Relaxed crystal structures

CaGd4O7 (P-1), relaxed in HSE06:
{"group": "P-1", "cell": {"a": 7.197, "b": 9.161, "c": 11.588, "alpha": 72.49, "beta": 80.91, "gamma": 89.94}, "sites": [["Ca", "2i", 0.1111, 0.325, 0.0627], ["Ca", "2i", 0.2894, 0.0682, 0.3401], ["Gd", "2i", 0.0195, 0.7171, 0.4284], ["Gd", "2i", 0.0924, 0.8684, 0.1243], ["Gd", "2i", 0.1873, 0.5035, 0.7393], ["Gd", "2i", 0.2107, 0.9357, 0.6553], ["Gd", "2i", 0.309, 0.493, 0.262], ["Gd", "2i", 0.3907, 0.6736, 0.9378], ["Gd", "2i", 0.4055, 0.1315, 0.8736], ["Gd", "2i", 0.4836, 0.2841, 0.5708], ["O", "2i", 0.0272, 0.4743, 0.3856], ["O", "2i", 0.0495, 0.9728, 0.2842], ["O", "2i", 0.1082, 0.5865, 0.1009], ["O", "2i", 0.1273, 0.1161, 0.9981], ["O", "2i", 0.1774, 0.7106, 0.8101], ["O", "2i", 0.1942, 0.2643, 0.7305], ["O", "2i", 0.2473, 0.8182, 0.5074], ["O", "2i", 0.2505, 0.1782, 0.4983], ["O", "2i", 0.3094, 0.7356, 0.2728], ["O", "2i", 0.3346, 0.292, 0.1877], ["O", "2i", 0.3776, 0.8811, 0.9995], ["O", "2i", 0.4065, 0.4214, 0.9025], ["O", "2i", 0.4409, 0.024, 0.717], ["O", "2i", 0.4689, 0.5255, 0.615]]}
